Relaxed point defects in YWN3 (Pnma)

Each is one defect in a periodic cell, named by the atoms that it adds and removes. Nearby atoms may have rearranged, and its site needn't be the most stable one. Unless it was free, the lattice is the bulk crystal's, which may come from another functional.

O in place of one N atom (N71OW24Y24, charge -1), relaxed in r2SCAN:
120
Lattice="0 0 -10.9511 0 -10.9717 0 -14.8165 0 0" pbc="T T T"
W -8.728 -10.05 -10.568
N -6.583 -10.062 -10.625
W -8.726 -6.398 -10.582
N -6.582 -6.406 -10.635
W -8.725 -2.731 -10.581
N -6.581 -2.746 -10.636
Y -12.211 -10.057 -10.308
N -1.826 -10.062 -10.295
N -4.512 -8.229 -10.292
Y -12.197 -6.396 -10.297
N -1.817 -6.404 -10.302
N -4.513 -4.575 -10.298
Y -12.2 -2.745 -10.299
N -1.82 -2.748 -10.301
N -4.512 -0.917 -10.292
N -9.276 -10.052 -8.861
Y -4.831 -10.064 -8.852
N -11.938 -8.234 -8.857
N -9.288 -6.411 -8.885
N -9.283 -2.72 -8.882
Y -4.835 -2.75 -8.85
N -11.937 -0.909 -8.856
Y -4.837 -6.406 -8.849
N -11.936 -4.57 -8.841
W -1.321 -10.059 -8.579
W -1.319 -6.403 -8.584
W -1.318 -2.746 -8.584
N -13.993 -10.058 -8.507
N -13.99 -6.402 -8.5
N -13.99 -2.741 -8.5
N -0.843 -8.23 -7.918
N -0.846 -4.573 -7.925
N -0.843 -0.915 -7.917
W -13.517 -8.229 -7.85
W -13.521 -4.571 -7.841
W -13.517 -0.912 -7.849
N -2.913 -10.059 -7.589
N -2.913 -6.401 -7.596
N -2.912 -2.745 -7.595
Y -10.072 -8.208 -7.523
N -5.601 -8.248 -7.518
Y -10.043 -4.568 -7.528
N -5.594 -4.583 -7.529
Y -10.07 -0.928 -7.523
N -5.598 -0.917 -7.517
O -10.357 -10.058 -6.131
N -12.953 -8.239 -6.147
Y -2.651 -8.224 -6.127
N -10.341 -6.39 -6.123
N -13.007 -4.57 -6.127
Y -2.634 -4.572 -6.125
N -10.339 -2.751 -6.123
N -12.955 -0.901 -6.146
Y -2.644 -0.92 -6.131
N -8.3 -8.221 -5.84
W -6.152 -8.245 -5.815
N -8.271 -4.566 -5.813
W -6.129 -4.587 -5.818
N -8.301 -0.907 -5.83
W -6.142 -0.929 -5.811
N -6.536 -10.07 -5.056
W -8.574 -10.044 -5.076
W -8.702 -6.396 -5.133
N -6.566 -6.403 -5.131
N -6.569 -2.753 -5.13
W -8.702 -2.724 -5.129
Y -12.209 -10.058 -4.822
N -1.862 -10.06 -4.809
N -4.507 -8.211 -4.835
Y -12.184 -6.394 -4.821
N -1.813 -6.404 -4.826
N -4.501 -4.569 -4.83
Y -12.185 -2.75 -4.822
N -1.81 -2.743 -4.827
N -4.504 -0.934 -4.837
Y -4.748 -10.059 -3.426
N -9.171 -10.049 -3.406
N -11.903 -8.242 -3.369
N -9.241 -6.402 -3.422
Y -4.797 -6.406 -3.413
N -11.908 -4.572 -3.351
N -9.239 -2.728 -3.418
Y -4.8 -2.749 -3.406
N -11.902 -0.901 -3.368
N -13.972 -10.058 -3.065
W -1.306 -10.06 -3.107
W -1.302 -6.403 -3.111
W -1.302 -2.744 -3.112
N -13.97 -6.402 -3.031
N -13.969 -2.742 -3.032
N -0.826 -8.232 -2.451
N -0.827 -4.573 -2.456
N -0.826 -0.914 -2.451
W -13.503 -8.228 -2.379
W -13.504 -4.571 -2.365
W -13.502 -0.914 -2.379
N -2.88 -10.059 -2.094
Y -9.997 -8.219 -2.082
N -5.55 -8.244 -2.05
N -2.891 -6.403 -2.116
Y -9.981 -4.568 -2.099
N -5.568 -4.578 -2.055
N -2.891 -2.746 -2.117
Y -9.996 -0.918 -2.08
N -5.55 -0.911 -2.051
N -12.994 -8.227 -0.665
Y -2.632 -8.228 -0.651
Y -2.63 -4.574 -0.658
N -12.997 -0.911 -0.664
Y -2.632 -0.919 -0.653
N -10.313 -10.058 -0.637
N -10.313 -6.399 -0.65
N -13.011 -4.57 -0.646
N -10.312 -2.744 -0.648
W -6.104 -8.24 -0.351
W -6.108 -4.58 -0.351
W -6.104 -0.919 -0.351
N -8.253 -8.23 -0.296
N -8.253 -4.57 -0.288
N -8.252 -0.908 -0.296

O in place of one N atom (N71OW24Y24, atomic moments summing to 1 μB), loosely relaxed in r2SCAN:
120
Lattice="0 0 -10.9511 0 -10.9717 0 -14.8165 0 0" pbc="T T T"
N -6.573 -10.061 -10.655
N -6.573 -6.404 -10.658
N -6.573 -2.747 -10.66
W -8.719 -10.058 -10.553
W -8.718 -6.403 -10.566
W -8.717 -2.741 -10.563
Y -12.223 -10.06 -10.293
N -1.811 -10.061 -10.311
N -4.506 -8.23 -10.332
Y -12.216 -6.399 -10.29
N -1.798 -6.405 -10.317
N -4.505 -4.575 -10.337
Y -12.217 -2.749 -10.29
N -1.798 -2.746 -10.318
N -4.505 -0.919 -10.333
Y -4.814 -10.062 -8.88
N -9.246 -6.415 -8.856
Y -4.82 -6.405 -8.875
N -9.241 -2.729 -8.853
Y -4.82 -2.747 -8.875
N -9.237 -10.057 -8.836
N -11.921 -8.233 -8.838
N -11.919 -4.573 -8.824
N -11.92 -0.914 -8.835
W -1.307 -10.059 -8.594
W -1.304 -6.403 -8.597
W -1.304 -2.744 -8.598
N -13.98 -10.06 -8.5
N -13.979 -6.404 -8.493
N -13.979 -2.744 -8.492
N -0.832 -8.232 -7.926
N -0.835 -4.574 -7.935
N -0.832 -0.916 -7.928
W -13.505 -8.233 -7.839
W -13.51 -4.575 -7.832
W -13.505 -0.916 -7.838
N -2.901 -10.061 -7.607
N -5.596 -8.242 -7.554
N -2.901 -6.402 -7.613
N -5.606 -4.579 -7.571
N -2.901 -2.747 -7.613
N -5.598 -0.914 -7.557
Y -10.037 -8.217 -7.525
Y -10.014 -4.572 -7.537
Y -10.032 -0.928 -7.526
O -10.35 -10.062 -6.115
N -12.96 -8.24 -6.132
Y -2.607 -8.23 -6.148
N -10.322 -6.391 -6.096
N -13.01 -4.574 -6.113
Y -2.594 -4.574 -6.143
N -10.321 -2.756 -6.095
N -12.967 -0.906 -6.128
Y -2.603 -0.918 -6.148
W -6.108 -4.579 -5.854
N -8.272 -8.233 -5.805
W -6.111 -8.23 -5.842
N -8.247 -4.573 -5.77
N -8.272 -0.911 -5.801
W -6.109 -0.928 -5.842
N -6.566 -6.405 -5.181
N -6.566 -2.746 -5.182
N -6.558 -10.063 -5.113
W -8.707 -6.412 -5.113
W -8.707 -2.729 -5.112
W -8.612 -10.055 -5.031
N -4.506 -8.226 -4.865
N -4.503 -4.573 -4.868
N -4.504 -0.922 -4.866
Y -12.214 -10.06 -4.811
N -1.828 -10.061 -4.832
Y -12.205 -6.397 -4.811
N -1.803 -6.407 -4.841
Y -12.206 -2.751 -4.812
N -1.801 -2.744 -4.842
N -9.181 -10.057 -3.353
Y -4.79 -10.061 -3.408
N -11.901 -8.241 -3.357
N -9.215 -6.414 -3.394
Y -4.806 -6.402 -3.407
N -9.213 -2.729 -3.393
Y -4.806 -2.75 -3.406
N -11.901 -0.907 -3.355
N -11.902 -4.573 -3.337
N -13.967 -10.06 -3.056
W -1.301 -10.059 -3.121
W -1.298 -6.404 -3.124
W -1.298 -2.744 -3.124
N -13.968 -6.404 -3.027
N -13.968 -2.744 -3.027
N -0.824 -8.233 -2.46
N -0.826 -4.574 -2.466
N -0.824 -0.915 -2.461
W -13.5 -8.231 -2.37
W -13.502 -4.574 -2.358
W -13.5 -0.918 -2.369
N -2.887 -10.061 -2.124
Y -10.002 -8.222 -2.061
N -5.58 -8.235 -2.085
N -2.892 -6.403 -2.135
Y -9.972 -4.572 -2.088
N -5.593 -4.577 -2.092
N -2.891 -2.747 -2.136
Y -9.999 -0.924 -2.061
N -5.58 -0.918 -2.086
N -12.993 -8.231 -0.654
Y -2.599 -8.231 -0.667
Y -2.592 -4.575 -0.668
N -12.996 -0.914 -0.653
Y -2.597 -0.919 -0.668
N -10.306 -10.061 -0.602
N -10.305 -6.396 -0.618
N -13.018 -4.573 -0.636
N -10.304 -2.751 -0.616
W -6.1 -8.234 -0.373
W -6.1 -4.576 -0.376
W -6.1 -0.919 -0.374
N -8.245 -8.232 -0.273
N -8.241 -4.574 -0.273
N -8.244 -0.915 -0.273

O in place of one N atom (N143OW48Y48, charge +1), relaxed in r2SCAN:
240
Lattice="0 10.9717 10.9511 0 10.9717 -10.9511 -14.8165 0 10.9511" pbc="T T T"
W -1.306 11.887 -8.614
N -0.832 10.058 -7.949
N -2.904 11.886 -7.636
Y -2.592 10.057 -6.165
Y -2.592 13.715 -6.165
N -1.795 8.23 -4.866
N -4.511 10.056 -4.896
N -1.792 11.886 -4.869
N -1.794 15.541 -4.866
Y -4.824 8.23 -3.425
Y -4.827 11.886 -3.424
W -1.303 4.574 -3.143
W -1.303 8.233 -3.144
W -1.304 11.886 -3.146
W -1.302 15.539 -3.144
N -0.833 6.405 -2.48
N -0.827 10.061 -2.477
N -0.827 13.71 -2.476
N -0.833 17.367 -2.48
N -2.899 4.573 -2.159
N -2.9 8.231 -2.164
N -2.9 11.886 -2.165
N -2.899 15.541 -2.164
N -5.615 6.4 -2.125
Y -9.994 10.061 -2.059
N -5.618 10.058 -2.119
N -5.618 13.715 -2.119
Y -2.579 2.746 -0.684
Y -2.586 6.402 -0.689
Y -2.589 10.058 -0.691
Y -2.589 13.714 -0.691
Y -2.586 17.37 -0.689
N -10.309 8.231 -0.589
N -10.305 11.886 -0.576
W -6.105 6.402 -0.403
W -6.107 10.059 -0.397
W -6.107 13.714 -0.396
N -8.246 6.405 -0.271
N -8.247 10.064 -0.258
N -8.247 13.709 -0.258
N -6.576 8.23 0.267
N -6.578 11.886 0.276
N -6.576 15.542 0.268
W -8.715 8.233 0.396
W -8.718 11.886 0.418
W -8.716 15.54 0.395
N -1.792 0.915 0.614
N -1.791 4.574 0.613
N -4.509 6.404 0.58
N -1.795 8.231 0.609
N -4.509 10.059 0.585
N -1.797 11.886 0.609
N -4.509 13.714 0.585
N -1.794 15.541 0.61
N -4.509 17.368 0.58
N -1.792 19.198 0.612
Y -12.247 11.886 0.654
Y -4.822 4.571 2.049
Y -4.81 11.887 2.046
Y -4.822 19.201 2.048
N -9.212 8.238 2.119
Y -4.82 8.228 2.05
N -11.919 10.061 2.128
N -9.21 11.886 2.149
N -11.919 13.711 2.126
N -9.214 15.534 2.119
Y -4.82 15.544 2.051
W -1.304 4.572 2.335
W -1.304 8.229 2.331
W -1.302 11.886 2.33
W -1.304 15.543 2.331
W -1.305 19.2 2.335
N -13.979 8.23 2.46
N -13.98 11.886 2.455
N -0.832 2.743 3.004
N -0.835 6.4 3
N -0.835 10.057 2.999
N -0.835 13.714 2.999
N -0.835 17.372 2.999
W -13.512 10.058 3.117
W -13.511 13.714 3.116
N -5.615 2.743 3.349
N -2.902 4.572 3.315
N -2.901 8.23 3.315
N -2.897 11.886 3.316
N -2.901 15.541 3.315
N -2.902 19.2 3.315
N -5.615 21.029 3.349
Y -10.001 6.396 3.408
N -5.622 6.402 3.351
Y -10.022 10.038 3.389
N -5.618 10.065 3.368
Y -10.025 13.734 3.39
N -5.619 13.707 3.368
Y -10 17.377 3.408
N -5.622 17.371 3.351
N -13.019 6.402 4.847
Y -2.587 6.401 4.787
N -12.987 10.065 4.831
Y -2.576 10.058 4.785
N -12.982 13.707 4.83
Y -2.576 13.714 4.785
Y -2.588 17.371 4.786
N -10.308 4.574 4.883
N -10.315 8.239 4.876
O -10.332 11.885 4.878
N -10.314 15.534 4.875
N -10.308 19.198 4.884
W -6.106 2.743 5.071
W -6.11 6.403 5.072
W -6.099 10.052 5.086
W -6.1 13.72 5.087
W -6.11 17.369 5.072
W -6.106 21.029 5.07
N -8.245 2.744 5.203
N -8.252 6.407 5.207
N -8.287 10.083 5.175
N -8.287 13.69 5.176
N -8.252 17.366 5.207
N -8.245 21.029 5.203
N -6.573 0.914 5.735
N -6.575 4.577 5.733
N -6.587 8.247 5.736
N -6.587 15.525 5.736
N -6.575 19.195 5.732
N -6.574 11.886 5.815
W -8.712 0.914 5.868
W -8.714 4.569 5.869
W -8.725 8.224 5.861
W -8.605 11.886 5.878
W -8.725 15.548 5.861
W -8.713 19.204 5.869
N -4.511 2.745 6.056
Y -12.23 4.57 6.148
N -4.515 6.41 6.052
Y -12.233 8.225 6.147
N -1.796 8.228 6.087
N -4.506 10.063 6.05
Y -12.266 11.886 6.143
N -1.799 11.886 6.091
N -4.506 13.71 6.05
Y -12.232 15.547 6.148
N -1.795 15.543 6.087
N -4.515 17.362 6.052
Y -4.824 4.571 7.526
Y -4.818 8.226 7.534
Y -4.798 11.886 7.546
Y -4.818 15.546 7.534
N -9.202 0.914 7.591
N -11.913 2.744 7.621
N -9.202 4.568 7.591
N -11.914 6.402 7.617
N -9.211 8.227 7.581
N -11.904 10.075 7.6
N -9.133 11.886 7.567
N -11.904 13.696 7.601
N -9.213 15.545 7.58
N -11.913 17.371 7.617
N -9.2 19.205 7.592
W -1.303 8.226 7.808
W -1.299 11.886 7.81
N -13.979 4.575 7.933
N -13.972 8.233 7.927
N -13.972 11.886 7.908
N -13.971 15.539 7.928
N -13.979 19.198 7.933
N -0.835 10.055 8.471
N -0.834 13.717 8.471
W -13.512 2.745 8.598
W -13.511 6.401 8.599
W -13.505 10.058 8.59
W -13.504 13.713 8.59
W -13.511 17.371 8.6
N -5.615 6.4 8.826
N -2.899 8.227 8.792
N -5.611 10.058 8.822
N -2.891 11.886 8.802
N -5.612 13.714 8.822
Y -9.994 2.739 8.892
Y -9.997 6.394 8.889
Y -10.008 10.042 8.901
Y -10.008 13.73 8.901
Y -9.997 17.379 8.89
N -13.027 2.746 10.321
N -13.021 6.404 10.321
N -13.002 10.061 10.307
Y -2.579 10.055 10.267
N -10.305 11.886 10.339
N -13.001 13.711 10.308
N -13.021 17.369 10.321
N -13.027 21.025 10.321
N -10.309 4.57 10.361
N -10.308 8.228 10.356
N -10.308 15.544 10.355
W -6.105 6.398 10.549
W -6.102 10.057 10.545
W -6.103 13.715 10.545
N -8.246 6.397 10.681
N -8.245 10.055 10.668
N -8.245 13.717 10.669
N -6.572 8.228 11.211
N -6.574 11.886 11.209
N -6.573 15.544 11.212
W -8.71 8.228 11.342
W -8.711 11.886 11.332
W -8.71 15.545 11.342
N -4.507 10.057 11.527
N -4.507 13.716 11.527
Y -12.239 4.576 11.615
Y -12.232 8.23 11.623
Y -12.22 11.886 11.625
Y -12.231 15.542 11.623
Y -12.239 19.197 11.615
Y -4.823 11.886 12.999
N -11.916 6.4 13.091
N -9.2 8.227 13.064
N -11.914 10.057 13.092
N -9.21 11.886 13.051
N -11.914 13.715 13.093
N -9.202 15.545 13.063
N -11.917 17.372 13.091
N -13.978 4.57 13.412
N -13.979 8.229 13.411
N -13.978 11.886 13.408
N -13.979 15.543 13.412
W -13.512 6.401 14.077
W -13.511 10.058 14.076
W -13.511 13.714 14.077
W -13.512 17.371 14.077
Y -9.996 10.059 14.363
Y -9.995 13.713 14.363
N -13.018 6.398 15.799
N -13.021 10.058 15.798
N -10.307 11.886 15.834
N -13.021 13.714 15.799
Y -12.231 8.23 17.098
Y -12.227 11.886 17.1
N -11.913 10.057 18.572
N -13.979 11.886 18.887
W -13.513 10.055 19.549

O in place of one N atom (N71OW24Y24, charge +1), relaxed in HSE06:
120
Lattice="0 0 -10.9511 0 -10.9717 0 -14.8165 0 0" pbc="T T T"
N -6.583 -10.058 -10.676
N -6.583 -6.401 -10.68
N -6.582 -2.743 -10.682
W -8.716 -6.403 -10.552
W -8.715 -2.744 -10.553
W -8.716 -10.059 -10.543
N -4.517 -8.227 -10.353
N -4.518 -4.574 -10.352
N -4.517 -0.917 -10.352
Y -12.231 -10.058 -10.291
N -1.819 -10.06 -10.305
Y -12.232 -6.399 -10.287
N -1.806 -6.398 -10.312
Y -12.234 -2.746 -10.286
N -1.805 -2.746 -10.311
Y -4.798 -10.058 -8.901
Y -4.817 -6.4 -8.89
Y -4.816 -2.744 -8.891
N -9.229 -10.059 -8.827
N -11.925 -8.233 -8.831
N -9.229 -6.406 -8.842
N -11.925 -4.573 -8.824
N -9.226 -2.738 -8.843
N -11.925 -0.911 -8.829
W -1.308 -10.057 -8.599
W -1.307 -6.399 -8.602
W -1.306 -2.744 -8.601
N -13.984 -10.059 -8.495
N -13.983 -6.402 -8.488
N -13.983 -2.743 -8.487
N -0.829 -8.229 -7.94
N -0.829 -4.573 -7.941
N -0.828 -0.914 -7.941
W -13.51 -8.231 -7.839
W -13.509 -4.573 -7.832
W -13.51 -0.915 -7.837
N -2.893 -10.059 -7.611
Y -10.027 -8.209 -7.56
N -5.605 -8.239 -7.558
N -2.897 -6.4 -7.617
N -5.623 -4.574 -7.573
N -2.897 -2.744 -7.618
Y -10.024 -0.935 -7.561
N -5.606 -0.905 -7.559
Y -10.022 -4.572 -7.539
Y -2.588 -8.228 -6.155
Y -2.592 -4.572 -6.152
Y -2.585 -0.916 -6.154
O -10.321 -10.061 -6.071
N -12.971 -8.236 -6.137
N -10.305 -6.409 -6.077
N -12.988 -4.574 -6.128
N -10.306 -2.735 -6.076
N -12.978 -0.906 -6.134
W -6.1 -8.222 -5.852
W -6.115 -4.572 -5.864
W -6.098 -0.921 -5.852
N -8.284 -8.255 -5.762
N -8.284 -0.889 -5.763
N -8.253 -4.573 -5.723
N -6.596 -6.413 -5.216
N -6.594 -2.731 -5.216
W -8.603 -10.059 -5.069
N -6.574 -10.058 -5.131
W -8.726 -6.4 -5.086
W -8.726 -2.747 -5.087
N -4.515 -8.231 -4.881
N -4.53 -4.573 -4.883
N -4.514 -0.913 -4.882
Y -12.269 -10.059 -4.806
N -1.822 -10.06 -4.83
Y -12.226 -6.399 -4.802
N -1.808 -6.401 -4.836
Y -12.227 -2.747 -4.802
N -1.808 -2.744 -4.835
N -9.137 -10.061 -3.391
Y -4.792 -10.058 -3.394
N -11.908 -8.248 -3.355
N -9.225 -6.403 -3.378
Y -4.811 -6.399 -3.401
N -9.224 -2.739 -3.379
Y -4.811 -2.745 -3.402
N -11.908 -0.896 -3.355
N -11.917 -4.573 -3.342
W -1.303 -10.058 -3.125
W -1.302 -6.402 -3.128
W -1.302 -2.742 -3.127
N -13.975 -10.059 -3.045
N -13.974 -6.404 -3.019
N -13.974 -2.741 -3.018
N -0.822 -8.231 -2.469
N -0.823 -4.573 -2.474
N -0.821 -0.913 -2.469
W -13.502 -8.23 -2.368
W -13.505 -4.573 -2.358
W -13.502 -0.917 -2.366
N -2.883 -10.06 -2.129
N -5.602 -8.23 -2.096
N -2.89 -6.401 -2.142
Y -10.006 -4.571 -2.054
N -5.602 -4.574 -2.098
N -2.89 -2.743 -2.142
N -5.602 -0.914 -2.096
Y -10.013 -8.218 -2.039
Y -10.013 -0.928 -2.038
N -12.989 -8.231 -0.663
Y -2.589 -8.228 -0.672
Y -2.592 -4.572 -0.675
N -12.99 -0.91 -0.661
Y -2.588 -0.917 -0.672
N -10.293 -10.059 -0.596
N -10.299 -6.4 -0.596
N -13.002 -4.574 -0.65
N -10.301 -2.743 -0.593
W -6.105 -8.229 -0.386
W -6.105 -4.572 -0.387
W -6.105 -0.914 -0.385
N -8.244 -8.231 -0.254
N -8.243 -4.574 -0.253
N -8.243 -0.913 -0.254

O in place of one N atom (N71OW24Y24, atomic moments summing to 1 μB), loosely relaxed in HSE06:
120
Lattice="0 0 -10.9511 0 -10.9717 0 -14.8165 0 0" pbc="T T T"
N -6.577 -10.061 -10.663
N -6.576 -6.403 -10.669
N -6.575 -2.746 -10.671
W -8.717 -6.405 -10.563
W -8.716 -2.742 -10.566
W -8.721 -10.059 -10.547
Y -12.218 -10.059 -10.288
N -1.817 -10.062 -10.302
N -4.514 -8.231 -10.333
Y -12.208 -6.4 -10.285
N -1.805 -6.405 -10.309
N -4.511 -4.576 -10.341
Y -12.211 -2.748 -10.285
N -1.805 -2.744 -10.308
N -4.514 -0.917 -10.333
Y -4.81 -10.061 -8.881
N -9.249 -6.413 -8.865
Y -4.812 -6.404 -8.881
N -9.245 -2.731 -8.866
Y -4.813 -2.747 -8.882
N -9.237 -10.06 -8.841
N -11.928 -8.233 -8.835
N -11.928 -4.575 -8.824
N -11.928 -0.913 -8.834
W -1.307 -10.059 -8.596
W -1.304 -6.403 -8.6
W -1.304 -2.744 -8.598
N -13.985 -10.06 -8.492
N -13.984 -6.403 -8.487
N -13.984 -2.745 -8.486
N -0.829 -8.231 -7.936
N -0.831 -4.575 -7.944
N -0.83 -0.916 -7.936
W -13.505 -8.233 -7.838
W -13.51 -4.575 -7.83
W -13.506 -0.917 -7.837
N -2.892 -10.062 -7.606
N -2.892 -6.4 -7.612
N -5.596 -4.58 -7.565
N -2.893 -2.748 -7.612
N -5.589 -0.916 -7.554
Y -10.034 -8.221 -7.516
N -5.586 -8.237 -7.55
Y -10.015 -4.572 -7.54
Y -10.031 -0.926 -7.518
Y -2.611 -8.23 -6.151
Y -2.609 -0.919 -6.151
O -10.355 -10.063 -6.123
N -12.954 -8.236 -6.142
N -10.311 -6.385 -6.094
N -13.003 -4.575 -6.122
Y -2.597 -4.573 -6.147
N -10.312 -2.76 -6.093
N -12.96 -0.909 -6.139
W -6.102 -4.577 -5.859
W -6.107 -0.927 -5.85
N -8.259 -8.221 -5.797
W -6.107 -8.226 -5.848
N -8.236 -4.574 -5.764
N -8.259 -0.925 -5.795
N -6.568 -6.401 -5.191
N -6.568 -2.748 -5.194
N -6.561 -10.061 -5.137
W -8.709 -6.414 -5.111
W -8.709 -2.73 -5.111
W -8.622 -10.059 -5.018
N -4.515 -8.226 -4.863
N -4.512 -4.575 -4.868
N -4.516 -0.921 -4.864
Y -12.211 -10.06 -4.809
N -1.836 -10.062 -4.826
Y -12.201 -6.397 -4.806
N -1.811 -6.404 -4.831
Y -12.203 -2.752 -4.805
N -1.81 -2.744 -4.831
Y -4.793 -10.06 -3.41
N -11.911 -8.239 -3.357
N -9.221 -6.415 -3.402
Y -4.801 -6.403 -3.407
N -9.219 -2.728 -3.402
Y -4.802 -2.748 -3.407
N -11.911 -0.907 -3.356
N -9.192 -10.06 -3.343
N -11.911 -4.575 -3.336
W -1.304 -10.059 -3.127
W -1.299 -6.404 -3.125
W -1.299 -2.743 -3.124
N -13.976 -10.061 -3.045
N -13.975 -6.403 -3.017
N -13.975 -2.745 -3.015
N -0.823 -8.234 -2.468
N -0.824 -4.575 -2.472
N -0.823 -0.914 -2.467
W -13.501 -8.232 -2.37
W -13.503 -4.575 -2.354
W -13.501 -0.916 -2.368
N -2.881 -10.062 -2.124
Y -10.007 -8.228 -2.056
N -5.577 -8.233 -2.076
N -2.884 -6.401 -2.133
Y -9.976 -4.572 -2.086
N -5.589 -4.578 -2.086
N -2.885 -2.747 -2.134
Y -10.005 -0.92 -2.057
N -5.577 -0.917 -2.078
N -12.988 -8.231 -0.665
Y -2.604 -8.232 -0.672
Y -2.595 -4.574 -0.671
N -12.991 -0.914 -0.662
Y -2.604 -0.917 -0.671
N -10.299 -10.062 -0.595
N -10.294 -6.394 -0.618
N -13.012 -4.575 -0.642
N -10.296 -2.752 -0.616
W -6.1 -8.234 -0.374
W -6.098 -4.576 -0.378
W -6.099 -0.916 -0.376
N -8.239 -8.233 -0.264
N -8.234 -4.575 -0.266
N -8.238 -0.914 -0.264

O in place of one N atom (N71OW24Y24, charge -1), loosely relaxed in HSE06:
120
Lattice="0 0 -10.9511 0 -10.9717 0 -14.8165 0 0" pbc="T T T"
N -6.586 -2.744 -10.652
W -8.73 -10.054 -10.572
N -6.587 -10.061 -10.64
W -8.73 -6.403 -10.587
N -6.588 -6.406 -10.649
W -8.729 -2.735 -10.586
Y -12.205 -10.057 -10.302
N -1.842 -10.061 -10.279
N -4.522 -8.23 -10.288
Y -12.196 -6.396 -10.292
N -1.833 -6.403 -10.287
N -4.522 -4.577 -10.295
Y -12.196 -2.745 -10.292
N -1.833 -2.745 -10.288
N -4.521 -0.918 -10.289
N -9.277 -10.053 -8.876
N -11.951 -8.232 -8.858
N -9.292 -6.415 -8.901
N -9.286 -2.72 -8.899
N -11.948 -0.909 -8.856
Y -4.833 -10.064 -8.843
Y -4.842 -6.408 -8.839
N -11.947 -4.571 -8.842
Y -4.838 -2.749 -8.842
W -1.328 -10.058 -8.574
W -1.326 -6.402 -8.58
W -1.323 -2.743 -8.582
N -14.002 -10.058 -8.5
N -14.001 -6.402 -8.492
N -13.999 -2.741 -8.493
W -13.522 -8.231 -7.85
N -0.844 -8.23 -7.926
N -0.846 -4.572 -7.936
N -0.842 -0.914 -7.926
W -13.526 -4.572 -7.843
W -13.52 -0.913 -7.85
N -2.913 -10.06 -7.582
N -2.914 -6.4 -7.591
N -2.911 -2.745 -7.592
N -5.612 -8.255 -7.504
Y -10.086 -8.208 -7.509
Y -10.049 -4.568 -7.527
N -5.587 -4.584 -7.512
Y -10.079 -0.927 -7.509
N -5.602 -0.914 -7.503
N -12.95 -8.238 -6.159
N -12.953 -0.902 -6.158
O -10.359 -10.062 -6.149
Y -2.667 -8.222 -6.12
N -10.341 -6.376 -6.129
N -13.009 -4.571 -6.139
Y -2.636 -4.572 -6.126
N -10.338 -2.76 -6.129
Y -2.65 -0.922 -6.126
W -6.181 -8.254 -5.813
N -8.311 -8.201 -5.845
N -8.265 -4.565 -5.812
W -6.125 -4.588 -5.809
N -8.303 -0.924 -5.829
W -6.154 -0.927 -5.806
N -6.508 -10.078 -5.063
W -8.553 -10.041 -5.08
W -8.698 -6.399 -5.142
N -6.564 -6.393 -5.128
N -6.568 -2.761 -5.128
W -8.698 -2.722 -5.137
Y -12.194 -10.058 -4.824
N -1.874 -10.06 -4.792
N -4.52 -8.199 -4.833
Y -12.181 -6.392 -4.824
N -1.82 -6.399 -4.81
N -4.502 -4.567 -4.825
Y -12.181 -2.751 -4.824
N -1.813 -2.745 -4.812
N -4.51 -0.951 -4.836
Y -4.724 -10.057 -3.45
N -9.178 -10.048 -3.424
N -11.905 -8.24 -3.373
N -9.246 -6.405 -3.441
Y -4.787 -6.408 -3.422
N -11.91 -4.572 -3.353
N -9.244 -2.725 -3.436
Y -4.79 -2.748 -3.409
N -11.903 -0.9 -3.372
N -13.973 -10.058 -3.054
W -1.302 -10.058 -3.104
W -1.299 -6.4 -3.106
W -1.297 -2.742 -3.108
N -13.973 -6.401 -3.019
N -13.971 -2.742 -3.018
N -0.818 -8.231 -2.458
N -0.819 -4.572 -2.458
N -0.817 -0.912 -2.457
W -13.497 -8.229 -2.382
W -13.499 -4.572 -2.365
W -13.495 -0.914 -2.381
N -2.869 -10.06 -2.09
Y -9.993 -8.221 -2.091
N -2.88 -6.401 -2.112
Y -9.978 -4.569 -2.109
N -2.88 -2.745 -2.113
Y -9.99 -0.914 -2.091
N -5.54 -8.247 -2.037
N -5.563 -4.578 -2.042
N -5.54 -0.905 -2.038
N -12.982 -8.229 -0.678
Y -2.633 -8.228 -0.655
N -10.303 -6.398 -0.653
N -12.996 -4.571 -0.657
Y -2.629 -4.574 -0.661
N -10.302 -2.744 -0.651
N -12.982 -0.91 -0.677
Y -2.633 -0.917 -0.656
N -10.302 -10.058 -0.639
W -6.096 -0.915 -0.35
N -8.243 -8.232 -0.286
W -6.097 -8.238 -0.35
N -8.244 -4.572 -0.278
W -6.102 -4.578 -0.349
N -8.242 -0.91 -0.285
